Relaxed structures from a DFT study of these cases:
- rutile TiO2 with 2 Al for Ti and 2 F for O in 8 formula units; lowest arrangement found, stress-free
- anatase TiO2 with 2 Al for Ti and 2 F for O in 8 formula units; lowest arrangement found, stress-free
- α-PbO2-type TiO2 with 2 Al for Ti and 2 F for O in 8 formula units; lowest arrangement found, stress-free
- brookite TiO2 with 2 Al for Ti and 2 F for O in 8 formula units; lowest arrangement found, stress-free

They can include metastable forms, forms that only their symmetry keeps from distorting, and reference structures, such as a clean host or a free molecule. Many lattices were held, and may come from another functional. Learned potentials proposed many of the starting structures, and made any amorphous part.

A crystal, started in the rutile structure (AlTi3O7F), loosely relaxed in PBEsol with the lattice free:
{"group": "Cm", "cell": {"a": 6.575, "b": 6.362, "c": 5.84, "beta": 90.23}, "sites": [["Al", "2a", 0.4998, 0, 0.7497], ["F", "2a", 0.1954, 0.5, 0.986], ["O", "2a", 0.1915, 0.5, 0.5051], ["O", "2a", 0.3041, 0, 0.5063], ["O", "2a", 0.3158, 0, 0.994], ["O", "4b", 0.0012, 0.1961, 0.2453], ["O", "4b", 0.0022, 0.1994, 0.7504], ["Ti", "2a", 0.0359, 0, 0.9931], ["Ti", "2a", 0.4771, 0.5, 0.5033], ["Ti", "2a", 0.4785, 0, 0.2752]]}

A crystal, started in the rutile structure (AlTi3O7F), loosely relaxed in PBEsol with the lattice free:
{"group": "C2/m", "cell": {"a": 13.379, "b": 6.365, "c": 6.578, "beta": 119.23}, "sites": [["Al", "2a", 0, 0, 0], ["Al", "2d", 0, 0.5, 0.5], ["F", "4i", 0.1183, 0.5, 0.4243], ["O", "4g", 0, 0.3023, 0], ["O", "4h", 0, 0.2009, 0.5], ["O", "4i", 0.1218, 0, 0.925], ["O", "4i", 0.122, 0, 0.3124], ["O", "4i", 0.1223, 0.5, 0.8077], ["O", "8j", 0.2491, 0.3042, 0.2523], ["Ti", "4i", 0.1223, 0.5, 0.0872], ["Ti", "4i", 0.1227, 0, 0.5989], ["Ti", "4i", 0.2365, 0, 0.216]]}

A crystal, started in the rutile structure (AlTi3O7F), loosely relaxed in PBEsol with the lattice free:
{"group": "Cm", "cell": {"a": 13.387, "b": 6.368, "c": 6.565, "beta": 119.23}, "sites": [["Al", "2a", 0.1235, 0, 0.6278], ["Al", "2a", 0.3745, 0, 0.8793], ["F", "2a", 0.2502, 0, 0.5636], ["F", "2a", 0.4903, 0, 0.7971], ["O", "2a", 0.003, 0, 0.7005], ["O", "2a", 0.0042, 0, 0.3113], ["O", "2a", 0.249, 0, 0.9321], ["O", "2a", 0.2495, 0.5, 0.0572], ["O", "2a", 0.2523, 0.5, 0.4509], ["O", "2a", 0.4973, 0, 0.1847], ["O", "4b", 0.1239, 0.301, 0.6234], ["O", "4b", 0.1255, 0.197, 0.1247], ["O", "4b", 0.3737, 0.1941, 0.3723], ["O", "4b", 0.3745, 0.2989, 0.8748], ["Ti", "2a", 0.0013, 0.5, 0.4684], ["Ti", "2a", 0.1384, 0.5, 0.156], ["Ti", "2a", 0.248, 0.5, 0.7676], ["Ti", "2a", 0.2484, 0, 0.2072], ["Ti", "2a", 0.3874, 0.5, 0.397], ["Ti", "2a", 0.4955, 0.5, 0.0049]]}

A crystal, started in the rutile structure (AlTi3O7F), loosely relaxed in PBEsol with the lattice free:
{"group": "Imm2", "cell": {"a": 6.365, "b": 11.662, "c": 6.585}, "sites": [["Al", "4d", 0, 0.3748, 0.9943], ["F", "2a", 0, 0, 0.1991], ["F", "2b", 0, 0.5, 0.1853], ["O", "2a", 0, 0, 0.8079], ["O", "2b", 0, 0.5, 0.8176], ["O", "4d", 0, 0.2535, 0.8021], ["O", "4d", 0, 0.255, 0.1889], ["O", "8e", 0.1965, 0.377, 0.4998], ["O", "8e", 0.1991, 0.1243, 0.4982], ["Ti", "2a", 0, 0, 0.5217], ["Ti", "2b", 0, 0.5, 0.5438], ["Ti", "4d", 0, 0.1373, 0.9779], ["Ti", "4d", 0, 0.2475, 0.4738]]}

A crystal, started in the rutile structure (AlTi3O7F), loosely relaxed in PBEsol with the lattice free:
{"group": "Ima2", "cell": {"a": 6.362, "b": 6.541, "c": 11.711}, "sites": [["Al", "4b", 0.25, 0.7494, 0.6235], ["F", "4b", 0.25, 0.5557, 0.2412], ["O", "4b", 0.25, 0.5533, 0.0025], ["O", "4b", 0.25, 0.5581, 0.5003], ["O", "4b", 0.25, 0.5633, 0.7464], ["O", "8c", 0.0506, 0.2479, 0.1238], ["O", "8c", 0.0536, 0.2473, 0.8713], ["Ti", "4b", 0.25, 0.219, 0.2459], ["Ti", "4b", 0.25, 0.2318, 0.0006], ["Ti", "4b", 0.25, 0.7304, 0.8865]]}

A crystal, started in the rutile structure (AlTi3O7F), relaxed in PBEsol with the lattice free:
{"group": "Cm", "cell": {"a": 13.376, "b": 6.371, "c": 6.592, "beta": 119.47}, "sites": [["Al", "2a", 0.1264, 0, 0.6313], ["Al", "2a", 0.3753, 0.5, 0.3787], ["F", "2a", 0.0005, 0, 0.3151], ["F", "2a", 0.2574, 0.5, 0.4528], ["O", "2a", 0.0002, 0, 0.6825], ["O", "2a", 0.2459, 0, 0.5556], ["O", "2a", 0.2466, 0, 0.9448], ["O", "2a", 0.2543, 0.5, 0.0704], ["O", "2a", 0.499, 0, 0.8008], ["O", "2a", 0.4996, 0, 0.1927], ["O", "4b", 0.1241, 0.1964, 0.1268], ["O", "4b", 0.1263, 0.3013, 0.6253], ["O", "4b", 0.3754, 0.201, 0.3765], ["O", "4b", 0.3762, 0.3061, 0.8773], ["Ti", "2a", 0.0012, 0, 0.9574], ["Ti", "2a", 0.0021, 0.5, 0.4895], ["Ti", "2a", 0.1117, 0.5, 0.0942], ["Ti", "2a", 0.2498, 0.5, 0.7879], ["Ti", "2a", 0.2539, 0, 0.2753], ["Ti", "2a", 0.3632, 0, 0.8795]]}

A crystal, started in the rutile structure (AlTi3O7F), relaxed in r2SCAN+rVV10 with the lattice free:
{"group": "Cm", "cell": {"a": 13.383, "b": 6.357, "c": 6.558, "beta": 119.28}, "sites": [["Al", "2a", 0.1262, 0, 0.631], ["Al", "2a", 0.3758, 0.5, 0.3787], ["F", "2a", 0.0003, 0, 0.3144], ["F", "2a", 0.2581, 0.5, 0.4539], ["O", "2a", 0.0003, 0, 0.6823], ["O", "2a", 0.2453, 0, 0.555], ["O", "2a", 0.2459, 0, 0.9441], ["O", "2a", 0.2547, 0.5, 0.0709], ["O", "2a", 0.4992, 0, 0.8014], ["O", "2a", 0.4993, 0, 0.1932], ["O", "4b", 0.1241, 0.1968, 0.1277], ["O", "4b", 0.1263, 0.3005, 0.6249], ["O", "4b", 0.3754, 0.202, 0.3767], ["O", "4b", 0.3761, 0.3059, 0.8772], ["Ti", "2a", 0.0012, 0, 0.9586], ["Ti", "2a", 0.002, 0.5, 0.49], ["Ti", "2a", 0.1124, 0.5, 0.0957], ["Ti", "2a", 0.2494, 0.5, 0.7863], ["Ti", "2a", 0.2542, 0, 0.2738], ["Ti", "2a", 0.3631, 0, 0.8782]]}

A crystal, started in the rutile structure (AlTi3O7F), relaxed in LDA with the lattice free:
{"group": "Cm", "cell": {"a": 13.266, "b": 6.319, "c": 6.497, "beta": 119.24}, "sites": [["Al", "2a", 0.1265, 0, 0.6314], ["Al", "2a", 0.3756, 0.5, 0.379], ["F", "2a", 0.0005, 0, 0.3125], ["F", "2a", 0.2571, 0.5, 0.4548], ["O", "2a", 0.0003, 0, 0.6834], ["O", "2a", 0.2459, 0, 0.5549], ["O", "2a", 0.2464, 0, 0.9465], ["O", "2a", 0.2543, 0.5, 0.0708], ["O", "2a", 0.4981, 0, 0.7999], ["O", "2a", 0.4995, 0, 0.1932], ["O", "4b", 0.1242, 0.1971, 0.1281], ["O", "4b", 0.1263, 0.3006, 0.6251], ["O", "4b", 0.3757, 0.2019, 0.3767], ["O", "4b", 0.3762, 0.3057, 0.8778], ["Ti", "2a", 0.0011, 0, 0.9613], ["Ti", "2a", 0.0018, 0.5, 0.4907], ["Ti", "2a", 0.1123, 0.5, 0.096], ["Ti", "2a", 0.2493, 0.5, 0.7848], ["Ti", "2a", 0.254, 0, 0.2696], ["Ti", "2a", 0.3635, 0, 0.8762]]}

A crystal, started in the columbite structure (AlTi3O7F), loosely relaxed in PBEsol with the lattice free:
{"group": "P-1", "cell": {"a": 4.858, "b": 6.98, "c": 7.176, "alpha": 78.96, "beta": 89.33, "gamma": 89.49}, "sites": [["Al", "2i", 0.2607, 0.3271, 0.3179], ["F", "2i", 0.0869, 0.3127, 0.5578], ["O", "2i", 0.0686, 0.5779, 0.8021], ["O", "2i", 0.0706, 0.8038, 0.0805], ["O", "2i", 0.0934, 0.0772, 0.3074], ["O", "2i", 0.408, 0.0816, 0.801], ["O", "2i", 0.4153, 0.5751, 0.3056], ["O", "2i", 0.4216, 0.8033, 0.5786], ["O", "2i", 0.4318, 0.3103, 0.0802], ["Ti", "2i", 0.2209, 0.8362, 0.8406], ["Ti", "2i", 0.2676, 0.3472, 0.8481], ["Ti", "2i", 0.2813, 0.8304, 0.3442]]}

A crystal, started in the columbite structure (AlTi3O7F), loosely relaxed in PBEsol with the lattice free:
{"group": "C2", "cell": {"a": 8.993, "b": 10.883, "c": 4.864, "beta": 90.01}, "sites": [["Al", "2b", 0, 0.0766, 0.5], ["Al", "2b", 0, 0.5724, 0.5], ["F", "4c", 0.1238, 0.6882, 0.3362], ["O", "4c", 0.1124, 0.56, 0.822], ["O", "4c", 0.1138, 0.9423, 0.333], ["O", "4c", 0.114, 0.0615, 0.8276], ["O", "4c", 0.1148, 0.4469, 0.3312], ["O", "4c", 0.1349, 0.1904, 0.3457], ["O", "4c", 0.1376, 0.8084, 0.8308], ["O", "4c", 0.1386, 0.3091, 0.8316], ["Ti", "2a", 0, 0.415, 0], ["Ti", "2a", 0, 0.9157, 0], ["Ti", "4c", 0.2394, 0.1592, 0.0329], ["Ti", "4c", 0.2453, 0.3418, 0.4948]]}

A crystal, started in the columbite structure (AlTi3O7F), loosely relaxed in PBEsol with the lattice free:
{"group": "P2_1", "cell": {"a": 6.96, "b": 4.845, "c": 7.199, "beta": 101.19}, "sites": [["Al", "2a", 0.4231, 0.7431, 0.3195], ["F", "2a", 0.4471, 0.5669, 0.559], ["O", "2a", 0.0581, 0.0675, 0.9245], ["O", "2a", 0.0598, 0.4104, 0.4236], ["O", "2a", 0.1737, 0.5776, 0.8022], ["O", "2a", 0.1812, 0.9073, 0.3085], ["O", "2a", 0.3293, 0.0854, 0.6939], ["O", "2a", 0.3341, 0.4178, 0.1953], ["O", "2a", 0.4447, 0.9308, 0.0899], ["Ti", "2a", 0.0701, 0.2496, 0.6593], ["Ti", "2a", 0.096, 0.2332, 0.1615], ["Ti", "2a", 0.4049, 0.7789, 0.853]]}

A crystal, started in the columbite structure (AlTi3O7F), loosely relaxed in PBEsol with the lattice free:
{"group": "Cc", "cell": {"a": 9.01, "b": 10.909, "c": 4.865, "beta": 90.24}, "sites": [["Al", "4a", 0.4984, 0.0719, 0.7706], ["F", "4a", 0.1262, 0.3144, 0.0941], ["O", "4a", 0.1134, 0.4421, 0.5913], ["O", "4a", 0.1144, 0.0601, 0.0809], ["O", "4a", 0.1383, 0.1923, 0.5827], ["O", "4a", 0.3644, 0.3094, 0.4123], ["O", "4a", 0.3646, 0.1895, 0.9251], ["O", "4a", 0.3849, 0.4399, 0.9162], ["O", "4a", 0.3886, 0.0571, 0.439], ["Ti", "4a", 0.0068, 0.0836, 0.7352], ["Ti", "4a", 0.2546, 0.3366, 0.7258], ["Ti", "4a", 0.267, 0.1573, 0.2492]]}

A crystal, started in the columbite structure (2 Al, 2 F, 14 O and 6 Ti atoms), loosely relaxed in PBEsol with the lattice free:
24
Lattice="-0.0218 0.02 4.8739 4.4548 5.4184 0.0023 -4.5437 5.4919 0.0425" pbc="T T T"
O 3.456 4.778 0.314
O -1.238 2.09 0.381
O -1.07 4.833 0.437
F -1.176 7.477 0.433
Ti 0.028 0.936 0.99
Ti 2.201 3.771 1.237
Ti -2.37 3.706 1.289
Al -0.006 6.232 1.269
O 1.238 2.074 1.954
O 1.131 7.516 2.042
O 1.011 4.845 2.079
O -3.56 4.852 2.067
O -1.259 3.386 2.842
F 3.401 6.044 2.809
O -1.063 6.117 2.817
O -1.295 8.861 2.854
Ti -2.251 7.3 3.487
Ti 1.945 7.387 3.719
Al -0.083 10.049 3.652
Ti -0.066 4.493 3.75
O -3.534 6.135 4.407
O 1.209 3.348 4.492
O 0.937 6.1 4.54
O 1.077 8.844 4.482

A crystal, started in the columbite structure (2 Al, 2 F, 14 O and 6 Ti atoms), relaxed in PBEsol with the lattice free:
24
Lattice="0.0056 -0.0243 4.8611 4.4394 5.4087 -0.0221 -4.5506 5.5006 -0.0323" pbc="T T T"
O -1.267 2.16 0.322
O -1.322 7.614 0.295
O -1.112 4.82 0.388
O 3.383 4.774 0.393
Ti -0.14 1.001 1.123
Al -2.281 3.561 1.145
Ti -0.195 6.455 1.096
Al 2.214 3.515 1.15
F -3.441 4.793 1.95
O 1.127 7.54 1.93
O 1.182 2.085 1.957
F 1.054 4.747 1.955
O -1.275 3.406 2.731
O -1.095 6.104 2.739
O 3.4 6.058 2.744
O -1.331 8.861 2.704
Ti 2.121 7.223 3.511
Ti -2.374 7.268 3.506
Ti -0.125 4.445 3.73
Ti -0.18 9.9 3.703
O 1.178 3.353 4.442
O -3.57 6.114 4.376
O 0.925 6.068 4.381
O 1.122 8.807 4.415

A crystal, started in the columbite structure (2 Al, 2 F, 14 O and 6 Ti atoms), loosely relaxed in r2SCAN+rVV10 with the lattice free:
24
Lattice="0.0063 -0.0201 4.8607 4.4356 5.4059 -0.0168 -4.5346 5.4878 -0.0284" pbc="T T T"
O -1.259 2.16 0.327
O -1.308 7.607 0.304
O -1.111 4.811 0.391
O 3.374 4.771 0.397
Ti -0.134 1 1.127
Al -2.271 3.555 1.146
Ti -0.183 6.446 1.104
Al 2.214 3.514 1.152
F -3.424 4.782 1.948
O 1.132 7.538 1.935
O 1.182 2.092 1.958
F 1.061 4.741 1.953
O -1.268 3.399 2.726
O -1.087 6.092 2.746
O -1.317 8.845 2.703
O 3.398 6.051 2.752
Ti 2.122 7.224 3.521
Ti -2.363 7.265 3.515
Ti -0.125 4.442 3.731
Ti -0.175 9.889 3.708
O -3.55 6.1 4.382
O 0.935 6.059 4.388
O 1.13 8.799 4.428
O 1.18 3.352 4.45

A crystal, started in the columbite structure (2 Al, 2 F, 14 O and 6 Ti atoms), loosely relaxed in LDA with the lattice free:
24
Lattice="0.0084 -0.0193 4.824 4.4111 5.3608 -0.0139 -4.5025 5.4362 -0.0293" pbc="T T T"
O -1.249 2.138 0.319
O -1.294 7.536 0.298
O 3.357 4.734 0.399
O -1.1 4.772 0.391
Ti -0.126 0.985 1.118
Al -2.258 3.523 1.136
Al 2.198 3.485 1.144
Ti -0.172 6.383 1.097
O 1.176 2.071 1.946
F -3.408 4.747 1.935
F 1.048 4.709 1.943
O 1.131 7.469 1.924
O -1.259 3.37 2.708
O -1.069 6.033 2.73
O 3.388 5.995 2.738
O -1.305 8.768 2.686
Ti -2.337 7.198 3.491
Ti 2.12 7.161 3.499
Ti -0.121 4.409 3.7
Ti -0.167 9.807 3.678
O -3.524 6.043 4.349
O 1.177 3.323 4.41
O 0.933 6.005 4.357
O 1.132 8.721 4.388

A crystal, started in the brookite structure (AlTi3O7F), loosely relaxed in PBEsol with the lattice free:
{"group": "P2_1", "cell": {"a": 5.074, "b": 9.111, "c": 5.399, "beta": 90.98}, "sites": [["Al", "2a", 0.1233, 0.8644, 0.8587], ["F", "2a", 0.1921, 0.9965, 0.5994], ["O", "2a", 0.0347, 0.2662, 0.8718], ["O", "2a", 0.0362, 0.2277, 0.3701], ["O", "2a", 0.1762, 0.4852, 0.1144], ["O", "2a", 0.3128, 0.9895, 0.0884], ["O", "2a", 0.3179, 0.5121, 0.6065], ["O", "2a", 0.4498, 0.7692, 0.8597], ["O", "2a", 0.4723, 0.7284, 0.3568], ["Ti", "2a", 0.1525, 0.6377, 0.3452], ["Ti", "2a", 0.3606, 0.3789, 0.857], ["Ti", "2a", 0.3663, 0.1379, 0.321]]}

A crystal, started in the brookite structure (AlTi3O7F), loosely relaxed in PBEsol with the lattice free:
{"group": "Pc", "cell": {"a": 5.391, "b": 5.082, "c": 9.097, "beta": 90.37}, "sites": [["Al", "2a", 0.3847, 0.1201, 0.132], ["F", "2a", 0.6429, 0.0568, 0.0016], ["O", "2a", 0.1182, 0.2846, 0.2327], ["O", "2a", 0.1513, 0.0615, 0.5118], ["O", "2a", 0.3535, 0.4265, 0.0134], ["O", "2a", 0.3882, 0.2026, 0.7319], ["O", "2a", 0.6067, 0.2787, 0.267], ["O", "2a", 0.8497, 0.4296, 0.4894], ["O", "2a", 0.8812, 0.2161, 0.7766], ["Ti", "2a", 0.1013, 0.3782, 0.6249], ["Ti", "2a", 0.5828, 0.4044, 0.8609], ["Ti", "2a", 0.9155, 0.1194, 0.3634]]}

A crystal, started in the brookite structure (AlTi3O7F), loosely relaxed in PBEsol with the lattice free:
{"group": "P2_1", "cell": {"a": 5.096, "b": 5.393, "c": 9.059, "beta": 90.11}, "sites": [["Al", "2a", 0.1243, 0.3955, 0.6369], ["F", "2a", 0.0486, 0.6592, 0.5005], ["O", "2a", 0.0677, 0.1417, 0.0114], ["O", "2a", 0.2046, 0.8845, 0.2788], ["O", "2a", 0.217, 0.3904, 0.2315], ["O", "2a", 0.2771, 0.1139, 0.7283], ["O", "2a", 0.2859, 0.6119, 0.7657], ["O", "2a", 0.4179, 0.3688, 0.5136], ["O", "2a", 0.4351, 0.8411, 0.9923], ["Ti", "2a", 0.1102, 0.8855, 0.8722], ["Ti", "2a", 0.387, 0.0839, 0.1344], ["Ti", "2a", 0.4032, 0.6015, 0.3657]]}

A crystal, started in the brookite structure (AlTi3O7F), relaxed in PBEsol with the lattice free:
{"group": "P-1", "cell": {"a": 5.061, "b": 5.428, "c": 9.116, "alpha": 88.4, "beta": 89.26, "gamma": 88.47}, "sites": [["Al", "2i", 0.1274, 0.3816, 0.8655], ["F", "2i", 0.1773, 0.6332, 0.0041], ["O", "2i", 0.0416, 0.3903, 0.2617], ["O", "2i", 0.0428, 0.8786, 0.2271], ["O", "2i", 0.1858, 0.1472, 0.4887], ["O", "2i", 0.3102, 0.1491, 0.9873], ["O", "2i", 0.3144, 0.6512, 0.5116], ["O", "2i", 0.4543, 0.3831, 0.7708], ["O", "2i", 0.4563, 0.8762, 0.7324], ["Ti", "2i", 0.1186, 0.8948, 0.6301], ["Ti", "2i", 0.3612, 0.4229, 0.3667], ["Ti", "2i", 0.3818, 0.9272, 0.1408]]}

A crystal, started in the brookite structure (AlTi3O7F), loosely relaxed in r2SCAN+rVV10 with the lattice free:
{"group": "P-1", "cell": {"a": 5.057, "b": 5.417, "c": 9.098, "alpha": 88.5, "beta": 89.37, "gamma": 88.53}, "sites": [["Al", "2i", 0.1287, 0.3829, 0.8657], ["F", "2i", 0.1774, 0.633, 0.0041], ["O", "2i", 0.0406, 0.389, 0.2602], ["O", "2i", 0.0417, 0.8761, 0.227], ["O", "2i", 0.1852, 0.1483, 0.4887], ["O", "2i", 0.309, 0.15, 0.9877], ["O", "2i", 0.3145, 0.6519, 0.5113], ["O", "2i", 0.454, 0.3845, 0.7715], ["O", "2i", 0.4578, 0.8779, 0.7328], ["Ti", "2i", 0.12, 0.8961, 0.6309], ["Ti", "2i", 0.3601, 0.4221, 0.3667], ["Ti", "2i", 0.3803, 0.9244, 0.1397]]}

A crystal, started in the brookite structure (AlTi3O7F), loosely relaxed in LDA with the lattice free:
{"group": "P-1", "cell": {"a": 5.02, "b": 5.374, "c": 9.039, "alpha": 88.52, "beta": 89.39, "gamma": 88.55}, "sites": [["Al", "2i", 0.1295, 0.3832, 0.8657], ["F", "2i", 0.1774, 0.6344, 0.005], ["O", "2i", 0.0399, 0.3885, 0.2608], ["O", "2i", 0.0409, 0.8769, 0.2274], ["O", "2i", 0.1866, 0.1479, 0.4885], ["O", "2i", 0.31, 0.1501, 0.9877], ["O", "2i", 0.3141, 0.6514, 0.5116], ["O", "2i", 0.4561, 0.3855, 0.7716], ["O", "2i", 0.4578, 0.8783, 0.7323], ["Ti", "2i", 0.1206, 0.8955, 0.6307], ["Ti", "2i", 0.3597, 0.4204, 0.3671], ["Ti", "2i", 0.3793, 0.9238, 0.1398]]}
